Relaxed point defects in Mg4CuAgIn2S8 (Pm)

Each is one defect in a periodic cell, named by the atoms that it adds and removes. Nearby atoms may have rearranged, and its site needn't be the most stable one. Unless it was free, the lattice is the bulk crystal's, which may come from another functional.

In in place of one S atom (Ag3Cu3In7Mg12S23, charge -3), loosely relaxed in r2SCAN:
48
Lattice="-6.9224 0 6.5374 -0.0094 -8.0691 6.5396 6.9035 8.0691 6.5418" pbc="T T T"
S -1.141 0.076 2.33
In 1.118 -0.112 3.307
S -2.431 -1.732 5.518
S -5.903 -0.034 5.737
S 0.898 -0.202 5.752
S 4.673 6.232 5.834
S -2.374 1.972 5.913
S 0.939 -4.111 6.002
Mg 2.222 -2.091 6.44
Mg 2.187 1.778 6.386
Mg -4.584 -1.933 6.551
Cu -1.313 0.01 6.56
In -1.714 -4.002 6.948
Ag 1.441 -4.07 8.729
S 2.296 6.115 8.832
S 2.468 -1.767 8.864
S -1.162 -0.087 8.921
S -4.474 1.694 8.879
S 2.271 1.984 8.86
S -4.507 -2.069 9.02
S 5.6 4.035 8.962
S -1.401 4.015 9.328
Mg 4.558 1.95 9.706
Mg 4.574 6.14 9.689
Ag 1.109 4.042 9.819
S -0.775 -4.038 9.905
In 1.116 0.02 9.862
Mg -2.291 1.875 9.902
Ag -5.855 -4.09 9.97
Mg -2.192 -2.072 9.97
Mg -2.141 -6.042 10.062
In 1.349 -4.013 11.666
S 4.517 1.756 12.085
S 0.989 0.281 12.329
S -2.426 -1.863 12.353
S -2.277 1.809 12.357
S 1.128 4.107 12.415
Mg 2.204 -1.749 12.9
Mg -4.69 -6.126 12.986
In -1.304 4.016 12.988
Cu -1.157 -0.111 13.13
Cu 5.735 0.108 13.095
Mg 2.376 2.124 13.123
In -0.916 -3.959 13.268
S -1.114 -0.017 15.446
S 2.463 1.996 15.599
In 1.181 0.01 16.352
Mg -2.288 -1.926 16.476

In in place of one S atom (Ag3Cu3In7Mg12S23, charge +2, atomic moments summing to 0.6 μB), relaxed in r2SCAN:
48
Lattice="-6.9224 0 6.5374 -0.0094 -8.0691 6.5396 6.9035 8.0691 6.5418" pbc="T T T"
S -1.22 -0.055 2.369
In 1.093 -0.066 3.324
S 4.517 6.175 5.744
S 1.015 -4.243 5.777
S -2.299 -1.94 5.835
S 1.009 -0.08 5.793
S -5.906 -0.005 5.8
S -2.304 1.924 5.757
Mg 2.097 -2.198 6.382
In -1.316 -4.089 6.631
Mg -4.634 -1.941 6.604
Cu -1.216 0.034 6.577
In 1.874 4.232 6.659
Mg 3.038 0.697 6.923
S 2.306 -1.838 8.841
S -1.212 0.019 8.911
S 2.337 1.934 8.925
S 2.342 6.073 8.945
S -4.651 -2.059 9.032
S -4.619 1.913 9.04
S -1.402 4.076 8.96
S -1.364 -4.026 9.115
S 5.631 4.02 9.068
Ag 1.13 -4 9.261
Ag -5.72 -4.286 9.735
Ag 0.974 3.965 9.703
Mg -2.313 2.001 9.797
Mg -2.315 -6.135 9.869
Mg -2.366 -1.911 9.854
In 1.033 0.006 9.888
Mg 4.586 1.992 9.904
Mg 4.617 6.041 9.946
S -2.443 -1.782 12.315
S -2.215 1.991 12.255
S 1.027 4.229 12.256
S 1.054 0.005 12.36
S 4.449 1.876 12.359
Mg 2.016 2.195 12.923
In -1.169 -3.95 12.966
Mg -4.618 -6.146 13.137
Cu 5.731 -0.024 13.1
Cu -1.167 0.063 13.107
In -1.287 4.123 13.144
Mg 3.114 -0.437 13.746
S 2.37 1.685 15.338
S -1.261 0.019 15.45
Mg -2.392 -1.969 16.351
In 0.99 -0.091 16.431

In in place of one S atom (Ag3Cu3In7Mg12S23, charge -2, atomic moments summing to 0.6 μB), relaxed in r2SCAN:
48
Lattice="-6.9224 0 6.5374 -0.0094 -8.0691 6.5396 6.9035 8.0691 6.5418" pbc="T T T"
S -1.205 0.035 2.391
In 1.127 0.007 3.256
S -2.49 -2.03 5.726
S 0.699 0.083 5.674
S -5.9 -0.05 5.786
S 1.482 3.813 5.797
S 4.722 6.141 5.838
S -2.43 2.047 5.863
S 1.107 -3.852 6.014
Cu -1.512 -0.059 6.327
Mg 2.514 1.672 6.35
Mg -4.778 -2.084 6.588
In -1.292 -3.964 6.695
Mg 2.109 -1.672 6.659
Mg -2.244 1.906 8.358
S -1.175 -0.268 8.598
S 2.579 1.935 8.783
S -4.637 1.984 8.887
S -1.219 4.037 8.93
S -4.61 -1.994 9.03
S 2.312 -1.844 9.076
S 2.346 5.905 9.104
S -1.411 -3.934 9.185
S 5.736 4.056 9.237
Ag 1.076 -3.95 9.858
In 1.057 0.232 9.945
Mg 4.697 1.979 9.91
Mg 4.638 6.082 9.85
Mg -2.268 -6.085 9.975
Ag -5.698 -4.083 10.022
Ag 1.147 3.729 9.989
Mg -2.4 -1.748 10.06
In -1.114 1.79 11.17
S -2.923 -0.394 12.15
S 4.613 1.956 12.391
S 1.087 3.892 12.545
S 1.2 -0.215 12.667
In -1.022 -3.416 12.822
Mg -4.824 -6.042 12.982
Cu 5.704 0.023 13.137
Mg 2.449 -2.219 13.183
Cu -0.962 -0.458 13.265
Mg 2.286 1.907 13.255
In -1.569 3.751 13.253
S -1.161 -0.093 15.567
S 2.345 1.898 15.704
In 1.151 -0.161 16.374
Mg -2.337 -2.101 16.469

In in place of one Ag atom (Ag2Cu3In7Mg12S24, charge +2), relaxed in r2SCAN:
48
Lattice="-6.9224 0 6.5374 -0.0094 -8.0691 6.5396 6.9035 8.0691 6.5418" pbc="T T T"
S -1.181 -0.013 2.325
In 1.051 -0.101 3.314
S -2.283 -1.916 5.75
S -2.269 1.897 5.742
S 1.158 4.036 5.738
S 4.649 6.125 5.747
S -5.868 -0.017 5.752
S 1.046 0.007 5.78
S 1.191 -4.025 5.92
In -1.218 -4.037 6.426
Mg -4.638 -1.984 6.516
Mg 2.304 -1.951 6.492
Cu -1.174 -0.019 6.547
Mg 2.343 1.937 6.523
S -1.188 0.004 8.871
S -1.244 -4.034 9.034
S -4.568 -1.966 8.976
S 2.313 -1.981 9.018
S 2.343 1.943 8.951
S -4.609 1.972 8.994
S -1.286 4.035 8.975
S 2.299 6.078 8.969
S 5.618 4.039 9.057
Mg -2.331 -6.163 9.829
In 1.138 -4.042 9.764
Mg -2.319 -1.917 9.847
Mg -2.236 1.984 9.837
Mg 4.62 1.972 9.841
Mg 4.577 6.09 9.813
Ag -5.808 -4.033 9.889
In 1.055 0.088 9.872
Ag 1.118 3.994 9.851
S -2.275 -1.89 12.292
S 1.039 -0.001 12.325
S -2.265 1.942 12.274
S 4.622 1.907 12.311
S 1.166 4.025 12.381
Mg -4.636 -6.128 12.992
In -1.305 -4.034 13.06
Mg 2.329 -1.926 13.087
Cu -1.175 0.034 13.109
Cu 5.735 -0.017 13.072
Mg 2.276 1.983 13.105
In -1.182 4.037 13.126
S -1.199 0.011 15.427
S 2.314 1.988 15.546
In 1.096 -0.008 16.345
Mg -2.218 -1.969 16.388

In in place of one Ag atom (Ag2Cu3In7Mg12S24, charge +1, atomic moments summing to 0.7 μB), relaxed in r2SCAN:
48
Lattice="-6.9224 0 6.5374 -0.0094 -8.0691 6.5396 6.9035 8.0691 6.5418" pbc="T T T"
S -1.179 -0.007 2.331
In 1.08 -0.093 3.281
S -2.281 -1.907 5.734
S -2.26 1.913 5.73
S -5.873 -0.025 5.752
S 1.048 0.008 5.753
S 4.638 6.126 5.76
S 1.165 4.036 5.858
S 1.178 -4.032 5.97
In -1.248 -4.037 6.473
Mg -4.625 -1.982 6.533
Mg 2.318 -1.935 6.488
Cu -1.166 -0.008 6.544
Mg 2.319 1.948 6.548
S -1.146 -0.009 8.875
S -4.525 1.834 8.942
S -1.401 -4.038 8.985
S -4.601 -2.026 8.988
S 2.413 -1.842 8.951
S 2.334 2.023 8.979
S -1.343 4.033 9.008
S 2.309 6.087 8.983
S 5.624 4.042 9.055
In 1.153 -4.036 9.715
Mg -2.341 -6.147 9.817
Mg -2.332 -1.927 9.816
In 1.114 0.087 9.843
Mg -2.243 1.943 9.84
Mg 4.617 1.97 9.819
Mg 4.587 6.099 9.809
Ag 1.058 4.041 9.865
Ag -5.817 -4.068 9.954
S -2.264 -1.91 12.266
S 1.044 0.002 12.308
S -2.276 1.933 12.286
S 4.623 1.902 12.28
S 1.165 4.027 12.394
Mg -4.62 -6.145 13.011
In -1.258 -4.033 13.081
Mg 2.301 -1.944 13.095
Cu -1.175 0.016 13.091
Cu 5.73 -0.013 13.078
Mg 2.283 1.975 13.095
In -1.192 4.032 13.12
S -1.178 0.016 15.416
S 2.297 1.974 15.539
Mg -2.227 -1.939 16.392
In 1.099 -0.009 16.35

In in place of one Cu atom (Ag3Cu2In7Mg12S24, charge +2), relaxed in r2SCAN:
48
Lattice="-6.9224 0 6.5374 -0.0094 -8.0691 6.5396 6.9035 8.0691 6.5418" pbc="T T T"
S -1.178 0.001 2.359
In 1.132 -0.006 3.141
S -2.346 -2.023 5.681
S 1.188 0.006 5.713
S -2.319 2.051 5.69
S 1.167 -3.994 5.813
S -5.874 0.005 5.758
S 1.197 4.037 5.837
S 4.644 6.138 5.77
Mg -4.738 -1.993 6.533
In -1.166 0.003 6.52
In -1.167 -4.151 6.552
Mg 2.358 -2.03 6.601
Mg 2.369 2.048 6.589
S -4.572 1.973 8.944
S -1.28 -4.027 9.004
S -4.576 -1.985 8.964
S 2.334 -2.003 9.015
S -1.156 0.001 9.009
S 2.322 1.988 9.003
S -1.304 4.046 9.039
S 5.606 4.019 9.019
S 2.286 6.091 8.984
Mg -2.324 -6.085 9.71
Mg 4.576 6.075 9.691
Ag -5.822 -4.051 9.809
Mg -2.336 -2.037 9.848
Mg 4.62 1.959 9.818
Ag 1.106 -4.073 9.857
In 1.247 -0.007 9.887
Mg -2.34 2.039 9.865
Ag 1.095 4.034 9.875
S -2.276 -1.901 12.28
S 1.03 -0.018 12.324
S -2.271 1.91 12.287
S 4.608 1.891 12.286
S 1.156 4.004 12.392
Mg -4.723 -6.074 13.054
In -1.124 -3.904 13.147
Mg 2.303 -1.965 13.088
Cu -1.173 0.012 13.111
Cu 5.724 -0.013 13.09
Mg 2.265 1.955 13.097
In -1.207 4.028 13.086
S -1.204 -0.005 15.426
S 2.296 1.962 15.531
In 1.074 -0.008 16.349
Mg -2.296 -1.954 16.397

In in place of one Cu atom (Ag3Cu2In7Mg12S24, charge +1, atomic moments summing to 0.7 μB), relaxed in r2SCAN:
48
Lattice="-6.9224 0 6.5374 -0.0094 -8.0691 6.5396 6.9035 8.0691 6.5418" pbc="T T T"
S -1.154 -0.002 2.411
In 1.177 -0.011 3.2
S -2.445 -2.217 5.617
S 1.275 0.009 5.711
S 1.126 -3.983 5.828
S -5.846 0.007 5.769
S 4.663 6.139 5.778
S 1.196 4.047 5.856
In -1.251 0.008 6.421
In -1.217 -4.177 6.534
Mg -4.732 -2.027 6.521
Mg 2.351 -2.021 6.599
Mg 2.363 2.037 6.586
S -4.569 -1.997 8.948
S -4.563 1.972 8.933
S -1.268 -4.016 8.989
S 2.337 -1.994 9.026
S -1.154 0.002 9.05
S 2.325 1.971 9.008
S 5.617 3.999 9.007
S -1.299 4.062 9.036
S 2.289 6.095 8.966
Mg -2.316 -6.054 9.731
Mg 4.579 6.047 9.701
Ag -5.812 -4.053 9.831
Mg 4.613 1.954 9.832
Ag 1.112 -4.083 9.87
Mg -2.324 -2.016 9.854
In 1.193 -0.011 9.887
Mg -2.319 2.024 9.85
Ag 1.102 4.03 9.865
S -2.409 -5.808 12.183
S -2.281 -1.84 12.293
S 1.041 -0.019 12.341
S 4.619 1.812 12.295
S -2.275 1.928 12.284
S 1.141 3.981 12.384
Mg -4.712 -6.035 13.046
In -1.149 -3.858 13.13
Mg 2.315 -1.964 13.077
Cu -1.162 0.043 13.117
Cu 5.767 -0.041 13.144
Mg 2.279 1.947 13.087
In -1.211 4.014 13.08
S -1.191 0 15.435
S 2.304 1.961 15.518
Mg -2.296 -1.951 16.401
In 1.091 -0.005 16.357

In in place of one Mg atom (Ag3Cu3In7Mg11S24, charge -1), relaxed in r2SCAN:
48
Lattice="-6.9224 0 6.5374 -0.0094 -8.0691 6.5396 6.9035 8.0691 6.5418" pbc="T T T"
S -1.18 -0.048 2.409
In 1.117 -0.093 3.292
S -1.864 2.141 5.643
S 4.609 6.105 5.736
S -2.874 -0.894 5.78
S 1.146 -0.14 5.775
S 1.315 4.056 5.771
In -1.216 -3.737 6.153
Mg 2.357 -2.196 6.491
Mg 2.275 1.92 6.521
Mg -4.852 -1.971 6.612
Cu -0.98 0.144 6.595
S -1.298 -3.986 8.834
S -1.126 0.025 8.908
S -4.517 1.827 8.924
S -4.631 -2.088 9.038
S 2.345 -2.02 8.956
S 2.32 1.94 8.957
S -1.275 4.092 8.986
S 2.323 6.041 9.019
S 5.531 4.104 9.094
Mg -2.201 -6.019 9.723
Ag 1.054 -4.15 9.707
Mg -2.28 -2.001 9.733
In 1.157 -0.052 9.828
Mg -2.24 2.001 9.801
Mg 4.588 1.977 9.873
Ag 1.109 3.966 9.928
Ag -5.9 -4.168 9.956
Mg 4.536 6.182 10.117
S -2.25 -1.842 12.217
S 1.048 -0.035 12.317
S -2.306 1.94 12.26
S 4.529 1.901 12.278
S 0.677 7.976 12.297
S -5.502 -4.376 12.445
S 1.1 3.972 12.462
In -4.282 -6.578 12.889
In -1.04 -3.816 13.055
Mg 2.329 -1.966 13.118
Cu -1.169 0.056 13.076
Mg 2.286 1.931 13.14
Cu 5.485 0.044 13.197
In -1.282 4.028 13.163
S -1.209 0.027 15.402
S 2.34 1.884 15.594
Mg -2.316 -1.945 16.358
In 1.065 -0.075 16.379

In in place of one Mg atom (Ag6Cu6In13Mg23S48, charge +1), relaxed in r2SCAN:
96
Lattice="6.9224 8.0691 -6.5374 6.9224 -8.0691 -6.5374 -13.8165 0 -6.544" pbc="T T T"
S -1.125 0.009 -17.278
Mg -2.258 -1.967 -16.36
In 1.135 -0.044 -16.321
Mg -2.259 1.972 -16.333
S -2.24 -1.912 -13.895
S 4.671 -1.921 -13.875
S -5.827 -0.005 -13.862
S 1.087 0.003 -13.856
S 7.991 -0.002 -13.859
S -2.25 1.926 -13.878
S 4.662 1.927 -13.875
S -5.726 -4.01 -13.799
S 1.214 -4.033 -13.774
S -5.714 4.037 -13.77
S 1.205 4.034 -13.761
In -4.575 -6.092 -13.084
In -1.135 -3.972 -13.052
Mg 2.341 -1.966 -13.075
Mg -4.557 -1.931 -13.067
Cu -1.135 0.01 -13.07
Cu 5.772 0.003 -13.069
Cu 12.675 -0.003 -13.065
Mg -4.591 1.97 -13.083
Mg 2.329 1.975 -13.065
In -1.168 4.027 -13.071
Mg -4.565 6.062 -13.076
S -8.04 -0.009 -10.739
S -1.137 0 -10.736
S 5.774 0.006 -10.737
S -4.549 -6.085 -10.603
S 2.357 -6.096 -10.64
S -8.174 -4.037 -10.611
S -1.274 -4.03 -10.595
S 5.64 -4.032 -10.603
S -4.541 -1.97 -10.638
S 2.36 -1.968 -10.635
S 9.282 -1.957 -10.637
S -4.545 1.969 -10.64
S 2.367 1.972 -10.63
S 9.288 1.969 -10.64
S -8.175 4.037 -10.608
S -1.269 4.037 -10.601
S 5.651 4.033 -10.599
S -4.533 6.109 -10.642
S 2.36 6.095 -10.636
Mg -9.163 1.963 -9.854
Mg -2.215 -6.108 -9.782
Mg 4.638 -6.094 -9.816
Ag 1.146 -4.034 -9.754
Ag 8.054 -4.022 -9.823
Mg -9.171 -1.968 -9.806
Mg -2.261 -1.953 -9.788
Mg 4.646 -1.96 -9.818
In -5.756 0.003 -9.806
In 1.148 0.003 -9.806
In 8.058 0.008 -9.806
Mg -2.262 1.967 -9.803
Mg 4.651 1.969 -9.801
Ag -5.766 4.036 -9.774
Ag 1.141 4.031 -9.757
Ag 8.063 4.025 -9.767
Mg -2.248 6.103 -9.792
Mg 4.64 6.09 -9.806
Ag -5.788 -3.998 -9.74
S 4.655 -6.158 -7.348
S -9.167 -1.928 -7.344
S -2.259 -1.923 -7.333
S 4.664 -1.917 -7.347
S -12.765 -0.013 -7.341
S -5.842 0.005 -7.323
S 1.071 0.002 -7.317
S -9.126 1.922 -7.345
S -2.254 1.925 -7.341
S 4.658 1.921 -7.334
S 4.667 6.152 -7.34
S 1.197 -4.037 -7.222
S 1.198 4.04 -7.219
Mg 2.312 -1.967 -6.559
Mg 2.314 1.972 -6.557
Mg 2.306 -6.107 -6.544
In -1.179 -4.031 -6.534
In 5.664 -4.041 -6.533
Mg -4.597 -1.966 -6.539
Cu -8.046 -0.022 -6.527
Cu -1.151 0.001 -6.535
Cu 5.768 0.002 -6.531
Mg -4.587 1.965 -6.541
In -1.179 4.036 -6.543
In 5.726 4.032 -6.544
Mg 2.318 6.106 -6.545
S -8.056 -0.001 -4.2
S -1.161 -0.002 -4.198
S 2.367 -1.981 -4.106
S 2.364 1.978 -4.095
In -5.766 -0.002 -3.264
In 1.14 -0.004 -3.347

One Cu vacancy (Ag6Cu5In12Mg24S48, charge -1), loosely relaxed in r2SCAN:
95
Lattice="6.9224 8.0691 -6.5374 6.9224 -8.0691 -6.5374 -13.8165 0 -6.544" pbc="T T T"
S -1.126 -0.001 -17.27
Mg -2.251 -1.968 -16.331
In 1.167 0 -16.343
Mg -2.251 1.966 -16.329
S -2.246 -1.899 -13.874
S 4.666 -1.927 -13.868
S -5.836 -0.003 -13.86
S 1.091 0 -13.853
S -2.246 1.899 -13.874
S 4.664 1.928 -13.867
S -5.729 -4.024 -13.766
S 8.008 -0.002 -13.84
S -5.73 4.017 -13.766
S 1.198 -4.031 -13.741
S 1.196 4.033 -13.741
Mg -4.578 -6.082 -13.082
In -1.199 -4.039 -13.086
Mg -4.582 -1.97 -13.082
Mg 2.325 -1.975 -13.08
Cu -1.13 0 -13.059
Cu 5.778 0 -13.068
Cu 12.691 -0.001 -13.064
Mg -4.583 1.963 -13.081
Mg 2.323 1.977 -13.082
In -1.201 4.039 -13.085
Mg -4.581 6.076 -13.081
S -8.045 -0.002 -10.72
S -1.144 -0.001 -10.723
S 5.78 -0.002 -10.728
S -4.554 -6.092 -10.628
S 2.371 -6.112 -10.629
S -8.185 -4.041 -10.609
S -1.271 -4.027 -10.596
S 5.648 -4.037 -10.597
S -4.553 -1.966 -10.647
S 2.366 -1.969 -10.632
S 9.284 -1.97 -10.633
S -4.553 1.962 -10.647
S 2.367 1.965 -10.634
S 9.284 1.966 -10.633
S -8.186 4.038 -10.61
S -1.271 4.027 -10.596
S 5.646 4.034 -10.596
S -4.557 6.089 -10.627
S 2.37 6.109 -10.628
Mg -2.249 -6.123 -9.812
Mg 4.643 -6.107 -9.801
Ag 1.142 -4.05 -9.765
Ag 8.067 -4.046 -9.762
Mg -9.178 -1.975 -9.774
Mg -2.279 -1.973 -9.8
Mg 4.649 -1.969 -9.802
In -5.76 -0.002 -9.753
In 1.143 -0.001 -9.805
In 8.067 -0.002 -9.795
Mg -9.176 1.972 -9.773
Mg -2.278 1.972 -9.8
Mg 4.649 1.965 -9.803
Ag 1.142 4.041 -9.766
Ag 8.065 4.039 -9.761
Mg -2.251 6.122 -9.813
Mg 4.642 6.104 -9.801
Ag -5.774 -4.026 -9.745
Ag -5.777 4.018 -9.744
S -9.23 -2.011 -7.363
S -9.226 2.011 -7.363
S 4.657 -6.145 -7.337
S -2.246 -1.93 -7.333
S 4.651 -1.919 -7.342
S -12.746 -0.002 -7.314
S -5.769 0.001 -7.322
S 1.072 -0.002 -7.32
S -2.245 1.93 -7.333
S 4.65 1.914 -7.342
S 4.659 6.142 -7.337
S 1.2 -4.038 -7.218
S 1.201 4.036 -7.218
Mg 2.319 -6.107 -6.542
In -1.182 -4.037 -6.541
In 5.722 -4.03 -6.533
Mg -4.602 -1.952 -6.545
Mg 2.315 -1.968 -6.544
Cu -1.15 0 -6.524
Cu 5.766 -0.001 -6.504
Mg -4.601 1.953 -6.546
Mg 2.315 1.964 -6.544
In -1.181 4.037 -6.541
In 5.72 4.024 -6.534
Mg 2.321 6.105 -6.541
S -8.077 -0.001 -4.164
S -1.139 -0.002 -4.186
S 2.358 -1.965 -4.109
S 2.359 1.96 -4.108
In -5.821 -0.002 -3.272
In 1.149 -0.002 -3.253

Mg in place of one In atom (Ag6Cu6In11Mg25S48, charge -1), relaxed in r2SCAN:
96
Lattice="6.9224 8.0691 -6.5374 6.9224 -8.0691 -6.5374 -13.8165 0 -6.544" pbc="T T T"
S -1.14 -0.011 -17.267
Mg -2.259 -1.972 -16.275
In 1.149 -0.007 -16.332
Mg -2.257 1.957 -16.333
S -2.245 -1.961 -13.862
S 4.661 -1.918 -13.869
S -5.835 -0.005 -13.851
S 7.998 0.001 -13.852
S -2.25 1.918 -13.871
S 4.661 1.917 -13.877
S -5.706 -4.035 -13.751
S 1.078 -0.006 -13.847
S -5.714 4.034 -13.76
S 1.184 -4.041 -13.718
S 1.199 4.032 -13.748
Mg -4.535 -6.102 -13.089
Mg -1.162 -4.041 -13.067
Mg -4.537 -1.968 -13.086
Mg 2.296 -2.014 -13.09
Cu -1.163 -0.053 -13.078
Cu 5.774 0.001 -13.061
Cu 12.681 -0.003 -13.059
Mg -4.59 1.964 -13.076
Mg 2.322 1.958 -13.083
In -1.186 4.031 -13.077
Mg -4.589 6.105 -13.075
S -8.061 0.01 -10.729
S -1.149 0 -10.726
S 5.776 -0.001 -10.722
S -4.563 -6.111 -10.632
S 2.369 -6.106 -10.626
S -8.194 -4.035 -10.595
S -1.302 -4.037 -10.629
S 5.643 -4.035 -10.598
S -4.565 -1.963 -10.63
S 2.368 -1.969 -10.63
S 9.282 -1.968 -10.633
S -4.56 1.977 -10.635
S 2.36 1.964 -10.635
S 9.275 1.966 -10.629
S -8.194 4.033 -10.597
S -1.276 4.031 -10.594
S 5.639 4.033 -10.613
S -4.563 6.087 -10.634
S 2.359 6.099 -10.631
Mg -2.26 -6.066 -9.822
Mg 4.643 -6.103 -9.795
Ag -5.771 -4.041 -9.758
Ag 1.077 -4.036 -9.801
Mg -9.178 -1.957 -9.795
Mg -2.262 -2.008 -9.824
Mg 4.64 -1.968 -9.796
In -5.773 0.004 -9.794
In 1.136 -0.011 -9.807
In 8.064 -0.007 -9.787
Mg -2.279 1.96 -9.796
Mg 4.642 1.969 -9.804
Ag 1.14 4.028 -9.754
Ag 8.048 4.034 -9.754
Mg -2.282 6.101 -9.797
Mg 4.643 6.098 -9.804
Ag 8.059 -4.035 -9.747
Mg -9.181 1.97 -9.735
Ag -5.793 4.028 -9.684
S 4.652 -6.142 -7.329
S -9.171 -1.925 -7.333
S -2.262 -1.92 -7.341
S 4.654 -1.927 -7.33
S -12.758 0.003 -7.313
S -5.839 -0.002 -7.31
S 1.076 -0.004 -7.315
S -9.164 1.948 -7.323
S -2.262 1.915 -7.331
S 4.651 1.929 -7.342
S 4.651 6.142 -7.343
S 1.193 -4.034 -7.231
S 1.187 4.034 -7.212
In -1.19 -4.035 -6.564
Mg 2.311 -6.095 -6.539
In 5.742 -4.034 -6.527
Mg -4.599 -1.966 -6.542
Mg 2.312 -1.974 -6.538
Cu -8.074 0.023 -6.531
Cu -1.149 -0.003 -6.524
Cu 5.759 0.003 -6.521
Mg -4.624 2.006 -6.548
Mg 2.314 1.966 -6.538
In -1.202 4.034 -6.544
In 5.726 4.035 -6.516
Mg 2.315 6.101 -6.535
S -8.073 -0.007 -4.188
S -1.145 -0.001 -4.184
S 2.354 -1.965 -4.091
S 2.36 1.968 -4.098
In -5.788 0.005 -3.269
In 1.143 0.008 -3.248
